Relaxed point defects in Ga5SbAs10Al6 (Imm2)

Each is one defect in a periodic cell, named by the atoms that it adds and removes. Nearby atoms may have rearranged, and its site needn't be the most stable one. Unless it was free, the lattice is the bulk crystal's, which may come from another functional.

One interstitial H atom (Al24As40Ga20HSb4, charge +1), loosely relaxed in r2SCAN:
89
Lattice="-8.0851 0 5.7122 -8.0851 0 -5.7122 2.0213 -22.2279 2.8561" pbc="T T T"
Sb -10.111 0.002 -4.099
Sb -6.084 0.001 -4.102
Ga -6.081 -18.096 -2.676
Al -6.08 -14.094 -2.673
Al -6.072 -10.115 -2.665
Al -10.116 -6.138 -2.659
Al -6.068 -6.142 -2.658
Ga -10.157 -2.194 -2.661
Ga -6.038 -2.199 -2.667
As -8.119 -18.03 -1.291
As -4.052 -18.04 -1.278
As -8.102 -14.08 -1.261
As -4.061 -14.076 -1.259
As -8.095 -10.106 -1.255
As -4.053 -10.093 -1.251
As -8.092 -6.156 -1.253
As -8.096 -2.242 -1.306
As -12.131 -6.111 -1.243
As -4.052 -6.108 -1.243
As -12.141 -2.131 -1.236
As -4.055 -2.129 -1.24
Ga -8.188 -20 0.125
Ga -3.996 -20.014 0.144
Al -8.11 -16.056 0.18
Al -4.059 -16.055 0.179
Al -12.139 -12.086 0.191
Al -8.098 -12.091 0.186
Al -4.056 -12.083 0.186
Al -12.132 -8.11 0.2
Al -8.093 -8.134 0.205
Al -4.053 -8.108 0.198
Ga -8.089 -4.197 0.204
Ga -12.126 -4.128 0.208
Ga -4.048 -4.124 0.207
Ga -8.093 -0.506 0.322
As -6.1 -19.803 1.437
As -10.143 -20.089 1.593
As -2.027 -20.09 1.59
As -10.122 -16.086 1.597
As -2.046 -16.081 1.592
As -6.084 -16.032 1.588
As -14.162 -12.104 1.6
As -10.117 -12.104 1.603
As -6.077 -12.083 1.599
As -2.036 -12.102 1.6
As -14.155 -8.121 1.609
As -10.113 -8.119 1.615
As -6.072 -8.113 1.615
As -2.033 -8.118 1.61
As -14.151 -4.156 1.602
As -10.108 -4.163 1.609
As -6.069 -4.16 1.607
As -2.025 -4.15 1.602
Sb -10.202 -0.002 1.653
Sb -5.992 0 1.652
H -6.15 -21.046 2.285
Ga -10.142 -22.224 2.826
Ga -2.005 -22.223 2.823
Ga 2.008 -22.222 2.852
Ga -10.12 -18.081 3.029
Ga -2.047 -18.077 3.019
Al -10.121 -14.089 3.046
Al -2.041 -14.087 3.044
Al -2.033 -10.113 3.047
Ga -6.08 -17.972 3.078
Al -6.079 -14.056 3.05
Al -10.115 -10.114 3.05
Al -6.073 -10.103 3.052
Al -10.111 -6.142 3.067
Al -6.072 -6.137 3.066
Ga -10.129 -2.219 3.08
Ga -6.062 -2.219 3.08
As -8.109 -18.047 4.45
As -4.052 -18.048 4.45
As -8.102 -14.079 4.46
As -4.059 -14.079 4.462
As -8.095 -10.09 4.464
As -4.051 -10.095 4.463
As -8.092 -6.104 4.476
As -8.096 -2.106 4.454
Ga -8.082 -20.003 5.908
Ga -4.085 -20.003 5.91
Al -8.105 -16.061 5.903
Al -4.06 -16.062 5.903
Al -8.099 -12.083 5.901
Al -8.094 -8.105 5.915
Ga -8.087 -4.101 5.909
As -6.085 -20.1 7.314
As -6.083 -16.098 7.312

One interstitial H atom (Al24As40Ga20HSb4, charge -1), loosely relaxed in r2SCAN:
89
Lattice="-8.0851 0 5.7122 -8.0851 0 -5.7122 2.0213 -22.2279 2.8561" pbc="T T T"
Sb -10.13 -0.003 -4.124
Sb -6.092 -0.014 -4.124
Ga -6.07 -18.127 -2.682
Al -6.076 -14.108 -2.674
Al -6.1 -10.123 -2.713
Al -10.142 -6.134 -2.685
Al -6.112 -6.126 -2.708
Ga -10.142 -2.19 -2.671
Ga -6.102 -2.2 -2.653
As -8.09 -18.08 -1.267
As -4.048 -18.084 -1.271
As -8.101 -14.088 -1.25
As -4.048 -14.11 -1.267
As -8.109 -10.123 -1.294
As -4.128 -10.121 -1.254
As -12.168 -6.083 -1.291
As -8.115 -6.085 -1.289
As -12.152 -2.126 -1.26
As -8.131 -2.127 -1.261
As -4.066 -2.105 -1.282
As -4.149 -6.088 -1.244
Ga -12.147 -0.006 -0.01
Ga -8.11 -0.009 -0.01
Ga -4.065 -0.001 -0.017
Al -12.207 -8.103 0.113
Al -8.092 -8.106 0.109
Ga -8.099 -20.051 0.186
Ga -4.057 -20.057 0.177
Al -8.092 -16.088 0.177
Al -4.046 -16.097 0.174
Al -12.1 -12.086 0.197
Al -8.149 -12.083 0.203
Al -4.071 -12.111 0.164
Al -4.085 -8.106 0.155
Ga -12.104 -4.115 0.217
Ga -8.179 -4.118 0.219
Ga -4.087 -4.087 0.172
As -10.146 -8.127 1.406
As -10.124 -20.112 1.583
As -6.076 -20.118 1.581
As -2.037 -20.112 1.578
As -10.112 -16.096 1.597
As -6.066 -16.115 1.595
As -2.026 -16.12 1.593
As -14.153 -12.131 1.579
As -6.092 -12.136 1.577
As -2.037 -12.126 1.577
As -14.202 -8.123 1.57
As -6.112 -8.121 1.591
As -2.068 -8.12 1.586
As -14.17 -4.133 1.574
As -6.108 -4.134 1.569
As -2.056 -4.142 1.575
Sb -10.129 -0.037 1.596
Sb -6.083 -0.015 1.593
As -10.127 -11.988 1.68
As -10.143 -4.32 1.693
Ga -10.111 -18.116 3.028
Ga -6.071 -18.128 3.03
Ga -2.027 -18.126 3.035
Al -10.118 -14.058 3.006
Al -6.07 -14.109 3.042
Al -2.028 -14.113 3.031
Al -6.086 -10.134 3.004
Al -2.051 -10.115 3.015
Al -6.091 -6.114 3.013
Ga -10.142 -2.269 3.006
Ga -6.095 -2.203 3.06
Al -10.132 -9.816 3.175
Al -10.139 -6.525 3.252
H -10.105 -8.095 4.128
As -8.092 -18.095 4.443
As -4.051 -18.078 4.443
As -8.102 -14.117 4.444
As -4.077 -10.122 4.417
As -8.132 -2.102 4.429
As -4.041 -14.092 4.46
As -8.055 -10.135 4.457
As -8.055 -6.066 4.465
Ga -8.111 0.002 5.692
Al -8.164 -8.102 5.831
Ga -8.098 -20.07 5.891
Ga -4.054 -20.053 5.889
Al -8.092 -16.104 5.885
Al -4.045 -16.089 5.891
Al -8.089 -12.119 5.881
Ga -8.107 -4.076 5.894
As -6.076 -20.112 7.288
As -6.073 -16.116 7.307

One interstitial H atom (Al24As40Ga20HSb4, atomic moments summing to 0.5 μB), loosely relaxed in r2SCAN:
89
Lattice="-8.0851 0 5.7122 -8.0851 0 -5.7122 2.0213 -22.2279 2.8561" pbc="T T T"
Sb -10.084 0.002 -4.115
Sb -6.024 -0.003 -4.086
Ga -6.079 -18.119 -2.651
Al -6.074 -14.119 -2.665
Al -6.079 -10.126 -2.664
Al -10.122 -6.137 -2.661
Al -6.074 -6.141 -2.662
Ga -10.138 -2.188 -2.679
Ga -6.079 -2.216 -2.658
As -8.107 -18.067 -1.259
As -4.046 -18.057 -1.266
As -8.098 -6.127 -1.25
As -8.122 -2.199 -1.294
As -12.131 -2.122 -1.251
As -4.046 -2.106 -1.274
As -8.096 -14.103 -1.248
As -4.057 -14.096 -1.243
As -8.101 -10.113 -1.247
As -4.057 -10.105 -1.246
As -12.137 -6.112 -1.244
As -4.057 -6.114 -1.244
H -6.399 0.002 -1.051
Ga -7.839 -0.001 -0.195
Ga -16.128 -0.001 0.012
Ga -12.07 -0.001 0.014
Ga -4.065 -0.001 0.018
Ga -8.116 -20.038 0.18
Ga -4.059 -20.015 0.194
Al -8.102 -16.091 0.197
Al -4.056 -16.088 0.195
Al -12.141 -12.105 0.194
Al -8.098 -12.109 0.191
Al -4.057 -12.101 0.193
Al -12.141 -8.111 0.196
Al -8.098 -8.118 0.195
Al -4.057 -8.11 0.197
Ga -12.124 -4.11 0.199
Ga -8.104 -4.135 0.205
Ga -4.044 -4.098 0.178
Sb -9.963 0.002 1.527
As -10.112 -20.107 1.606
As -2.03 -20.123 1.582
As -6.099 -20.029 1.564
As -10.117 -16.117 1.612
As -6.079 -16.099 1.609
As -2.038 -16.113 1.611
As -14.163 -12.121 1.609
As -10.119 -12.121 1.611
As -6.079 -12.114 1.611
As -2.036 -12.122 1.61
As -14.164 -8.132 1.611
As -10.119 -8.124 1.612
As -6.078 -8.124 1.614
As -2.032 -8.126 1.608
As -14.149 -4.171 1.591
As -10.114 -4.154 1.618
As -2.036 -4.161 1.596
As -6.068 -4.148 1.595
Sb -6.031 0.001 1.711
Ga -2.026 -18.13 3.032
Al -10.121 -10.122 3.047
Al -2.035 -10.123 3.045
Al -6.071 -6.129 3.05
Ga -10.094 -2.158 3.037
Ga -10.106 -18.12 3.055
Ga -6.082 -18.093 3.063
Al -10.121 -14.119 3.052
Al -6.077 -14.108 3.053
Al -2.036 -14.119 3.053
Al -6.077 -10.119 3.051
Al -10.12 -6.137 3.06
Ga -6.078 -2.22 3.093
As -8.095 -18.073 4.473
As -4.046 -18.078 4.453
As -8.1 -14.103 4.469
As -4.056 -14.1 4.471
As -8.1 -10.109 4.465
As -4.055 -10.108 4.467
As -8.094 -6.109 4.464
As -8.097 -2.123 4.469
Ga -8.076 -20.068 5.897
Al -8.1 -16.092 5.916
Al -4.052 -16.098 5.907
Al -8.1 -12.106 5.904
Al -8.096 -8.11 5.902
Ga -8.093 -4.111 5.915
Ga -4.059 -20.007 5.952
As -6.077 -20.105 7.328
As -6.075 -16.12 7.323
